Relaxed structures: amorphous Si0.7Er0.3O1.85 on GaN

The learned potential PET-MAD made the insulator by melting and quenching. DFT then relaxed each cell, the stacks only partly.

A periodic stack with two interfaces, and hydrogen caps where the channel is cut (Er12Ga120H18N120O83Si28), relaxed in r2SCAN:
381
Lattice="9.5674 5.5237 0 -9.5674 5.5237 0 0 0 46.6561" pbc="T T T"
Ga 1.527 2.765 0.033
Ga -1.574 8.297 0.001
Ga 1.606 8.345 0.009
Ga -1.667 2.736 0.051
Ga -3.031 5.527 0.051
Ga -0.133 5.505 0.141
Ga -4.775 2.771 0.277
N -3.255 7.405 0.493
N 3.151 1.838 0.601
N -4.714 4.633 0.604
N 1.541 4.639 0.6
N 4.716 4.613 0.578
N 7.931 4.617 0.571
N -7.987 4.651 0.618
N -0.039 1.846 0.665
N 6.321 7.272 0.654
N 0.017 7.384 0.665
N 3.182 7.399 0.695
N -1.625 4.517 0.844
Ga 4.783 4.607 2.538
Ga 7.967 4.616 2.538
Ga -3.206 7.38 2.546
Ga -0.004 1.838 2.589
Ga 3.189 1.844 2.56
Ga -7.982 4.617 2.565
Ga -4.775 4.622 2.604
Ga 1.59 4.606 2.582
Ga 6.385 7.339 2.609
Ga 0.006 7.375 2.603
Ga 3.177 7.361 2.633
Ga -1.6 4.588 2.702
N 0 0 3.237
N -4.784 2.762 3.237
N -1.595 2.762 3.237
N 1.595 2.762 3.237
N 4.784 2.762 3.237
N -6.378 5.524 3.237
N -3.189 5.524 3.237
N 0 5.524 3.237
N 3.189 5.524 3.237
N 6.378 5.524 3.237
N -1.595 8.286 3.237
N 1.595 8.286 3.237
Ga 0 0 5.194
Ga -4.784 2.762 5.194
Ga -1.595 2.762 5.194
Ga 1.595 2.762 5.194
Ga 4.784 2.762 5.194
Ga -6.378 5.524 5.194
Ga -3.189 5.524 5.194
Ga 0 5.524 5.194
Ga 3.189 5.524 5.194
Ga 6.378 5.524 5.194
Ga -1.595 8.286 5.194
Ga 1.595 8.286 5.194
N -3.189 1.841 5.834
N 0 1.841 5.834
N 3.189 1.841 5.834
N -7.973 4.603 5.834
N -4.784 4.603 5.834
N -1.595 4.603 5.834
N 1.595 4.603 5.834
N 4.784 4.603 5.834
N 7.973 4.603 5.834
N -3.189 7.365 5.834
N 0 7.365 5.834
N 3.189 7.365 5.834
Ga -3.189 1.841 7.792
Ga 0 1.841 7.792
Ga 3.189 1.841 7.792
Ga -7.973 4.603 7.792
Ga -4.784 4.603 7.792
Ga -1.595 4.603 7.792
Ga 1.595 4.603 7.792
Ga 4.784 4.603 7.792
Ga 7.973 4.603 7.792
Ga -3.189 7.365 7.792
Ga 0 7.365 7.792
Ga 3.189 7.365 7.792
N 0 0 8.432
N -4.784 2.762 8.432
N -1.595 2.762 8.432
N 1.595 2.762 8.432
N 4.784 2.762 8.432
N -6.378 5.524 8.432
N -3.189 5.524 8.432
N 0 5.524 8.432
N 3.189 5.524 8.432
N 6.378 5.524 8.432
N -1.595 8.286 8.432
N 1.595 8.286 8.432
Ga 0 0 10.389
Ga -4.784 2.762 10.389
Ga -1.595 2.762 10.389
Ga 1.595 2.762 10.389
Ga 4.784 2.762 10.389
Ga -6.378 5.524 10.389
Ga -3.189 5.524 10.389
Ga 0 5.524 10.389
Ga 3.189 5.524 10.389
Ga 6.378 5.524 10.389
Ga -1.595 8.286 10.389
Ga 1.595 8.286 10.389
N -3.189 1.841 11.029
N 0 1.841 11.029
N 3.189 1.841 11.029
N -7.973 4.603 11.029
N -4.784 4.603 11.029
N -1.595 4.603 11.029
N 1.595 4.603 11.029
N 4.784 4.603 11.029
N 7.973 4.603 11.029
N -3.189 7.365 11.029
N 0 7.365 11.029
N 3.189 7.365 11.029
H -3.189 1.841 12.049
H 0 1.841 12.049
H 3.189 1.841 12.049
H -7.973 4.603 12.049
H -1.595 4.603 12.049
H 4.784 4.603 12.049
H -3.189 7.365 12.049
H 0 7.365 12.049
H 3.189 7.365 12.049
H -3.189 1.841 16.009
H 0 1.841 16.009
H 3.189 1.841 16.009
H -7.973 4.603 16.009
H -1.595 4.603 16.009
H 4.784 4.603 16.009
H -3.189 7.365 16.009
H 0 7.365 16.009
H 3.189 7.365 16.009
N -3.189 1.841 17.029
N 0 1.841 17.029
N 3.189 1.841 17.029
N -7.973 4.603 17.029
N -4.784 4.603 17.029
N -1.595 4.603 17.029
N 1.595 4.603 17.029
N 4.784 4.603 17.029
N 7.973 4.603 17.029
N -3.189 7.365 17.029
N 0 7.365 17.029
N 3.189 7.365 17.029
Ga 0 0 17.669
Ga -4.784 2.762 17.669
Ga -1.595 2.762 17.669
Ga 1.595 2.762 17.669
Ga 4.784 2.762 17.669
Ga -6.378 5.524 17.669
Ga -3.189 5.524 17.669
Ga 0 5.524 17.669
Ga 3.189 5.524 17.669
Ga 6.378 5.524 17.669
Ga -1.595 8.286 17.669
Ga 1.595 8.286 17.669
N 0 0 19.626
N -4.784 2.762 19.626
N -1.595 2.762 19.626
N 1.595 2.762 19.626
N 4.784 2.762 19.626
N -6.378 5.524 19.626
N -3.189 5.524 19.626
N 0 5.524 19.626
N 3.189 5.524 19.626
N 6.378 5.524 19.626
N -1.595 8.286 19.626
N 1.595 8.286 19.626
Ga -3.189 1.841 20.266
Ga 0 1.841 20.266
Ga 3.189 1.841 20.266
Ga -7.973 4.603 20.266
Ga -4.784 4.603 20.266
Ga -1.595 4.603 20.266
Ga 1.595 4.603 20.266
Ga 4.784 4.603 20.266
Ga 7.973 4.603 20.266
Ga -3.189 7.365 20.266
Ga 0 7.365 20.266
Ga 3.189 7.365 20.266
N -3.189 1.841 22.223
N 0 1.841 22.223
N 3.189 1.841 22.223
N -7.973 4.603 22.223
N -4.784 4.603 22.223
N -1.595 4.603 22.223
N 1.595 4.603 22.223
N 4.784 4.603 22.223
N 7.973 4.603 22.223
N -3.189 7.365 22.223
N 0 7.365 22.223
N 3.189 7.365 22.223
Ga 0 0 22.863
Ga -4.784 2.762 22.863
Ga -1.595 2.762 22.863
Ga 1.595 2.762 22.863
Ga 4.784 2.762 22.863
Ga -6.378 5.524 22.863
Ga -3.189 5.524 22.863
Ga 0 5.524 22.863
Ga 3.189 5.524 22.863
Ga 6.378 5.524 22.863
Ga -1.595 8.286 22.863
Ga 1.595 8.286 22.863
N 0 0 24.82
N -4.784 2.762 24.82
N -1.595 2.762 24.82
N 1.595 2.762 24.82
N 4.784 2.762 24.82
N -6.378 5.524 24.82
N -3.189 5.524 24.82
N 0 5.524 24.82
N 3.189 5.524 24.82
N 6.378 5.524 24.82
N -1.595 8.286 24.82
N 1.595 8.286 24.82
Ga 1.584 4.597 25.446
Ga -3.184 7.363 25.424
Ga 3.199 7.378 25.441
Ga -3.18 1.845 25.491
Ga -0.01 1.849 25.486
Ga -4.79 4.612 25.512
Ga -1.594 4.604 25.49
Ga 4.804 4.605 25.465
Ga 7.967 4.608 25.46
Ga -6.371 7.352 25.478
Ga 0.013 7.366 25.482
Ga 1.604 10.117 25.478
N -3.156 7.385 27.322
N -3.144 1.861 27.411
N 0.002 1.859 27.447
N -1.578 4.643 27.45
N 1.602 4.592 27.416
N 7.976 4.619 27.392
N -6.344 7.34 27.422
N 0.066 7.366 27.433
N 3.253 7.354 27.382
N 1.621 10.077 27.425
N -4.788 4.638 27.498
N 4.819 4.624 27.46
Ga 3.193 5.516 27.836
Ga 1.628 2.738 28.036
Ga -3.17 5.594 28.025
Ga -4.743 8.275 28.013
Ga -1.549 8.301 27.976
Ga 0.02 11.024 27.969
Ga -4.731 2.762 28.101
Ga 0.017 5.542 28.11
Ga 1.674 8.238 28.119
Ga -1.597 2.814 28.156
Ga -6.418 5.522 28.183
Ga 6.44 5.566 28.156
O 1.821 2.549 29.825
O 2.141 7.753 29.838
O -1.695 8.147 29.766
O -4.416 8.251 29.802
O 0.024 10.95 29.81
O -4.635 2.734 29.9
O 0.204 5.444 29.911
O -3.162 5.919 29.923
O -1.697 2.98 29.989
O -6.843 5.396 29.99
O 6.523 5.763 29.971
Si -3.062 7.552 30.354
O 2.866 4.89 30.56
Si -8.232 5.326 30.824
Er -1.323 1.203 31.105
Si 2.407 3.256 31.116
Er -3.492 4.048 31.104
Si 1.252 5.384 31.095
Er 4.792 6.28 31.21
Si 2.082 8.054 31.435
O 1.281 9.436 31.654
O 0.831 0.854 31.951
O 3.401 2.335 31.973
O 1.191 3.985 31.969
O 1.302 6.708 32.008
O -2.971 7.74 31.964
O -3.24 2.019 32.062
O 3.496 8.068 32.254
O 5.288 4.599 32.467
O -4.689 5.456 32.601
Si -3.586 8.83 33.047
Si -5.568 6.785 33.051
O -2.418 4.056 33.288
O -1.253 1.514 33.439
Si -2.557 2.443 33.498
O -4.468 7.692 33.921
O -6.68 6.137 33.981
O -2.355 9.16 34.039
Er -5.837 3.94 34.141
Er 0.683 0.572 34.209
Er -2.893 5.811 34.516
O 1.669 9.55 34.533
O -3.759 2.186 34.569
O -4.342 4.818 35.546
Si -1.985 9.78 35.5
O -0.394 9.835 35.523
O 0.716 2.188 35.584
O 4.237 5.759 35.6
O 6.968 5.732 35.737
Si 5.594 6.586 35.772
O -1.291 5.76 35.937
Si 1.234 8.965 35.99
O 0.876 7.335 36.058
O 3 8.577 36.325
O 1.252 4.766 36.381
Si 0.128 5.981 36.598
O -2.674 8.796 36.572
Si 1.385 3.124 36.661
O 3.007 2.816 36.757
O 5.323 7.451 37.114
Er 3.151 6.531 37.213
O 1.029 9.755 37.425
Er -4.848 3.962 37.471
O -6.385 5.783 37.624
Si -5.896 7.352 37.851
O -4.29 7.353 37.851
Si -3.406 8.73 38.003
O 0.823 2.852 38.202
O 0.344 6.199 38.218
O 5.114 4.402 38.366
Si -7.557 4.904 38.492
O -2.26 8.675 39.11
O 2.921 9.306 39.18
O 3.102 2.232 39.309
O 3.907 6.512 39.339
O -3.939 3.808 39.438
O -8.365 5.983 39.395
Si 1.486 2.068 39.473
O -1.468 4.973 39.587
Si 5.012 5.362 39.728
Si -0.154 5.909 39.732
O 6.557 5.919 39.902
Si -2.58 4.02 40.263
O -0.547 7.289 40.447
O -1.857 2.616 40.554
O 1.067 5.244 40.588
Si -1.957 8.108 40.594
O 1.077 2.646 40.901
O -3.215 7.075 40.857
Er 3.902 8.439 40.95
O 4.647 4.618 41.1
Si 6.951 6.846 41.166
Si 1.087 4.066 41.709
O -3.117 4.577 41.702
O -1.814 9.148 41.77
O 5.528 7.193 41.906
O -6.16 4.527 42.233
Si -3.215 6.117 42.154
O 7.963 6.346 42.329
O 2.938 7.14 42.597
O -0.156 4.043 42.672
O 2.464 4.052 42.709
O -1.851 6.513 42.901
Er 4.455 5.505 42.987
O -6.921 6.982 43.065
O -4.426 6.323 43.17
Si -5.938 5.678 43.297
Er -1.612 10.109 43.595
Er -0.592 2.241 43.674
O 0.607 6.552 43.802
Si 2.681 2.863 43.852
Si 2.127 7.108 43.986
Si -0.944 6.746 44.155
O 6.15 5.235 44.622
O 4.022 3.19 44.709
O -0.224 0.251 44.765
O 1.371 2.839 44.843
O 3.036 5.977 44.817
O -1.259 8.239 44.798
O -6.049 5.296 44.857
O 1.982 8.425 44.889
O -2.021 2.873 44.978
O -1.37 5.733 45.356
Ga 4.64 2.82 46.476
Ga 6.307 5.485 46.455
Ga -0.021 0.043 46.553
Ga -6.372 5.515 46.592
Ga 3.137 5.576 46.623

A periodic stack with two interfaces, and hydrogen caps where the channel is cut (Er12Ga120H18N120O83Si28), relaxed in r2SCAN:
381
Lattice="9.5674 5.5237 0 -9.5674 5.5237 0 0 0 45.9638" pbc="T T T"
Ga 1.632 8.246 0.01
Ga 1.52 2.799 0.071
Ga 6.447 5.478 0.053
Ga -0.037 10.971 0.124
Ga -4.779 8.275 0.239
N -4.802 4.554 0.443
N -6.405 7.344 0.53
N -1.521 4.548 0.61
N 4.744 4.613 0.577
N -3.214 7.303 0.638
N 0.024 7.313 0.602
N 0.011 1.765 0.699
N 1.612 4.61 0.732
N 6.423 7.332 0.665
N 3.219 7.369 0.694
N -1.613 10.016 0.714
N 1.612 10.11 0.693
Ga -4.789 4.591 2.517
Ga -3.18 1.847 2.591
Ga -0.009 1.833 2.618
Ga -1.569 4.594 2.56
Ga 1.589 4.618 2.625
Ga 4.772 4.626 2.596
Ga -6.397 7.352 2.592
Ga -3.174 7.351 2.606
Ga 0.007 7.354 2.554
Ga 3.193 7.372 2.603
Ga -1.597 10.107 2.624
Ga 1.598 10.122 2.606
N 0 0 3.237
N -4.784 2.762 3.237
N -1.595 2.762 3.237
N 1.595 2.762 3.237
N 4.784 2.762 3.237
N -6.378 5.524 3.237
N -3.189 5.524 3.237
N 0 5.524 3.237
N 3.189 5.524 3.237
N 6.378 5.524 3.237
N -1.595 8.286 3.237
N 1.595 8.286 3.237
Ga 0 0 5.194
Ga -4.784 2.762 5.194
Ga -1.595 2.762 5.194
Ga 1.595 2.762 5.194
Ga 4.784 2.762 5.194
Ga -6.378 5.524 5.194
Ga -3.189 5.524 5.194
Ga 0 5.524 5.194
Ga 3.189 5.524 5.194
Ga 6.378 5.524 5.194
Ga -1.595 8.286 5.194
Ga 1.595 8.286 5.194
N -3.189 1.841 5.835
N 0 1.841 5.835
N 3.189 1.841 5.835
N -7.973 4.603 5.835
N -4.784 4.603 5.835
N -1.595 4.603 5.835
N 1.595 4.603 5.835
N 4.784 4.603 5.835
N 7.973 4.603 5.835
N -3.189 7.365 5.835
N 0 7.365 5.835
N 3.189 7.365 5.835
Ga -3.189 1.841 7.792
Ga 0 1.841 7.792
Ga 3.189 1.841 7.792
Ga -7.973 4.603 7.792
Ga -4.784 4.603 7.792
Ga -1.595 4.603 7.792
Ga 1.595 4.603 7.792
Ga 4.784 4.603 7.792
Ga 7.973 4.603 7.792
Ga -3.189 7.365 7.792
Ga 0 7.365 7.792
Ga 3.189 7.365 7.792
N 0 0 8.432
N -4.784 2.762 8.432
N -1.595 2.762 8.432
N 1.595 2.762 8.432
N 4.784 2.762 8.432
N -6.378 5.524 8.432
N -3.189 5.524 8.432
N 0 5.524 8.432
N 3.189 5.524 8.432
N 6.378 5.524 8.432
N -1.595 8.286 8.432
N 1.595 8.286 8.432
Ga 0 0 10.389
Ga -4.784 2.762 10.389
Ga -1.595 2.762 10.389
Ga 1.595 2.762 10.389
Ga 4.784 2.762 10.389
Ga -6.378 5.524 10.389
Ga -3.189 5.524 10.389
Ga 0 5.524 10.389
Ga 3.189 5.524 10.389
Ga 6.378 5.524 10.389
Ga -1.595 8.286 10.389
Ga 1.595 8.286 10.389
N -3.189 1.841 11.029
N 0 1.841 11.029
N 3.189 1.841 11.029
N -7.973 4.603 11.029
N -4.784 4.603 11.029
N -1.595 4.603 11.029
N 1.595 4.603 11.029
N 4.784 4.603 11.029
N 7.973 4.603 11.029
N -3.189 7.365 11.029
N 0 7.365 11.029
N 3.189 7.365 11.029
H -3.189 1.841 12.049
H 0 1.841 12.049
H 3.189 1.841 12.049
H -7.973 4.603 12.049
H -1.595 4.603 12.049
H 4.784 4.603 12.049
H -3.189 7.365 12.049
H 0 7.365 12.049
H 3.189 7.365 12.049
H -3.189 1.841 16.009
H 0 1.841 16.009
H 3.189 1.841 16.009
H -7.973 4.603 16.009
H -1.595 4.603 16.009
H 4.784 4.603 16.009
H -3.189 7.365 16.009
H 0 7.365 16.009
H 3.189 7.365 16.009
N -3.189 1.841 17.029
N 0 1.841 17.029
N 3.189 1.841 17.029
N -7.973 4.603 17.029
N -4.784 4.603 17.029
N -1.595 4.603 17.029
N 1.595 4.603 17.029
N 4.784 4.603 17.029
N 7.973 4.603 17.029
N -3.189 7.365 17.029
N 0 7.365 17.029
N 3.189 7.365 17.029
Ga 0 0 17.669
Ga -4.784 2.762 17.669
Ga -1.595 2.762 17.669
Ga 1.595 2.762 17.669
Ga 4.784 2.762 17.669
Ga -6.378 5.524 17.669
Ga -3.189 5.524 17.669
Ga 0 5.524 17.669
Ga 3.189 5.524 17.669
Ga 6.378 5.524 17.669
Ga -1.595 8.286 17.669
Ga 1.595 8.286 17.669
N 0 0 19.626
N -4.784 2.762 19.626
N -1.595 2.762 19.626
N 1.595 2.762 19.626
N 4.784 2.762 19.626
N -6.378 5.524 19.626
N -3.189 5.524 19.626
N 0 5.524 19.626
N 3.189 5.524 19.626
N 6.378 5.524 19.626
N -1.595 8.286 19.626
N 1.595 8.286 19.626
Ga -3.189 1.841 20.266
Ga 0 1.841 20.266
Ga 3.189 1.841 20.266
Ga -7.973 4.603 20.266
Ga -4.784 4.603 20.266
Ga -1.595 4.603 20.266
Ga 1.595 4.603 20.266
Ga 4.784 4.603 20.266
Ga 7.973 4.603 20.266
Ga -3.189 7.365 20.266
Ga 0 7.365 20.266
Ga 3.189 7.365 20.266
N -3.189 1.841 22.223
N 0 1.841 22.223
N 3.189 1.841 22.223
N -7.973 4.603 22.223
N -4.784 4.603 22.223
N -1.595 4.603 22.223
N 1.595 4.603 22.223
N 4.784 4.603 22.223
N 7.973 4.603 22.223
N -3.189 7.365 22.223
N 0 7.365 22.223
N 3.189 7.365 22.223
Ga 0 0 22.863
Ga -4.784 2.762 22.863
Ga -1.595 2.762 22.863
Ga 1.595 2.762 22.863
Ga 4.784 2.762 22.863
Ga -6.378 5.524 22.863
Ga -3.189 5.524 22.863
Ga 0 5.524 22.863
Ga 3.189 5.524 22.863
Ga 6.378 5.524 22.863
Ga -1.595 8.286 22.863
Ga 1.595 8.286 22.863
N 0 0 24.82
N -4.784 2.762 24.82
N -1.595 2.762 24.82
N 1.595 2.762 24.82
N 4.784 2.762 24.82
N -6.378 5.524 24.82
N -3.189 5.524 24.82
N 0 5.524 24.82
N 3.189 5.524 24.82
N 6.378 5.524 24.82
N -1.595 8.286 24.82
N 1.595 8.286 24.82
Ga 0.003 1.842 25.449
Ga -4.775 4.604 25.433
Ga -0.004 7.366 25.437
Ga 3.188 1.851 25.488
Ga -7.983 4.611 25.469
Ga -1.595 4.612 25.48
Ga 1.602 4.609 25.477
Ga 4.783 4.612 25.496
Ga 7.979 4.608 25.504
Ga -3.199 7.373 25.477
Ga 3.181 7.377 25.466
Ga 6.38 7.36 25.464
N -4.748 4.627 27.349
N -0.024 7.385 27.344
N -3.191 1.842 27.401
N -0.001 1.873 27.365
N 1.623 4.637 27.424
N -7.997 4.662 27.422
N -1.601 4.654 27.449
N 4.768 4.658 27.443
N -3.235 7.414 27.441
N 3.153 7.47 27.417
N 3.173 1.866 27.475
N 8 4.619 27.491
Ga -4.766 2.782 27.991
Ga -1.61 2.784 28.016
Ga 1.556 2.802 28.048
Ga -6.355 5.516 27.971
Ga 0.027 5.552 28.045
Ga -1.605 8.277 28.038
Ga 1.519 8.345 28.028
Ga 0.006 0.079 28.121
Ga 4.751 2.831 28.128
Ga 6.378 5.542 28.124
Ga -3.197 5.573 28.051
Ga 3.186 5.65 28.102
O -1.342 2.705 29.79
O -4.546 2.988 29.835
O -6.16 5.013 29.753
O 0.259 5.892 29.824
O 0.875 8.564 29.797
O 1.327 2.942 29.94
O -3.573 5.582 29.932
O 6.542 5.551 29.903
O 3.223 5.946 29.89
O -1.622 7.731 29.865
O 0.293 0.53 29.971
O 4.667 2.932 29.985
Si -4.728 4.519 30.412
Si -0.094 7.353 30.4
Si -0.029 2.111 30.489
Er 3.052 4.164 30.967
Er -7.815 4.787 31.261
Er -3.432 7.592 31.263
Si 6.384 5.213 31.476
Er 4.301 7.338 31.718
O -6.671 6.706 31.809
O 4.792 5.209 31.868
O -2.546 9.337 31.885
O -4.88 4.308 31.98
O -0.069 7.316 32.021
O 2.347 8.207 32.028
O -0.261 2.194 32.081
O 6.901 6.56 32.258
O 2.003 5.769 32.854
Si 1.322 7.317 32.932
Si -1.6 2 33.094
O 2.9 3.491 33.098
O 0.958 10.416 33.142
Si 3.217 1.886 33.183
O -4.679 7.347 33.398
O -2.372 3.357 33.45
O 4.52 7.638 33.873
Si 2.402 4.735 34.119
Er -4.283 4.212 34.182
O -1.001 1.187 34.37
O 2.247 1.348 34.376
Si -7.796 5.27 34.458
O 1.089 7.667 34.454
O -6.478 4.418 34.806
O 3.737 5.304 34.823
O -2.769 8.805 34.825
Si -3.877 7.68 34.926
O 1.213 4.165 34.994
O -3.265 6.191 35.191
Si 4.4 6.748 35.243
Er 8.118 4.82 35.462
O -8.784 5.138 35.749
Er 0.571 2.278 35.838
O 4.417 2.635 35.82
O 5.989 6.659 35.773
O -3.706 3.765 36.207
Er 1.8 8.558 36.243
O -1.399 2.974 36.403
O 3.507 7.381 36.394
Si -2.93 2.407 36.635
Er -1.902 5.151 36.618
O 2.159 2.061 37.142
O -0.216 8.231 37.107
Si 3.648 2.56 37.284
O 7.748 5.512 37.365
O -0.2 5.732 38.026
O 3.613 4.017 38.054
O -4.959 7.04 38.053
O -3.063 2.175 38.229
Si -0.052 7.302 38.4
O -2.784 5.517 38.504
Si 7.078 5.238 38.786
O 1.404 7.733 39.049
O -0.644 3.097 39.123
O 5.496 5.427 39.083
Si -4.114 6.212 39.118
O -2.24 9.214 39.093
Si 4.038 4.85 39.366
Si -2 2.343 39.456
O -5.025 5.036 39.716
O -0.96 7.302 39.794
O 3.159 6.112 39.904
O 7.811 6.252 39.932
Er -1.124 4.967 40.081
O -3.608 7.262 40.25
Si -2.265 8.168 40.34
Si 2.288 7.394 40.374
O -2.725 3.357 40.502
O 3.939 3.811 40.649
O 3.101 8.712 40.758
Si -5.742 4.607 41.084
O -6.75 5.899 41.358
O -2.18 9.065 41.655
O 1.456 6.972 41.766
O -1.829 6.185 41.857
O 0.662 9.983 42.048
O 6.36 6.72 42.141
O -0.738 3.802 42.162
Si 3.446 3.975 42.16
Er 8.209 5.319 42.186
O 1.93 4.566 42.27
O -4.836 4.441 42.378
O 0.808 1.691 42.547
Er -3.016 3.419 42.573
Si -7.183 6.748 42.618
O 3.358 2.501 42.918
O 4.397 5.001 42.977
Si 1.483 5.948 43.03
Si -0.059 2.899 43.264
Si 5.501 6.136 43.347
Si -1.648 6.389 43.391
Si 1.139 9.963 43.536
O -0.03 5.933 43.852
O -7.187 5.682 43.961
O -1.41 2.364 44.108
O -2.629 5.279 44.153
O 6.592 5.289 44.223
O 5.001 7.477 44.163
O -1.804 7.803 44.157
O 1.742 8.658 44.214
O -0.161 10.603 44.309
O 2.389 6.092 44.351
O 0.885 3.463 44.458
Ga -6.457 5.484 45.849
Ga 0.084 5.47 45.84
Ga -1.542 2.682 45.939
Ga -3.13 5.453 45.91
Ga 3.105 5.571 45.949
Ga 4.803 8.144 45.882
Ga -1.579 8.223 45.901
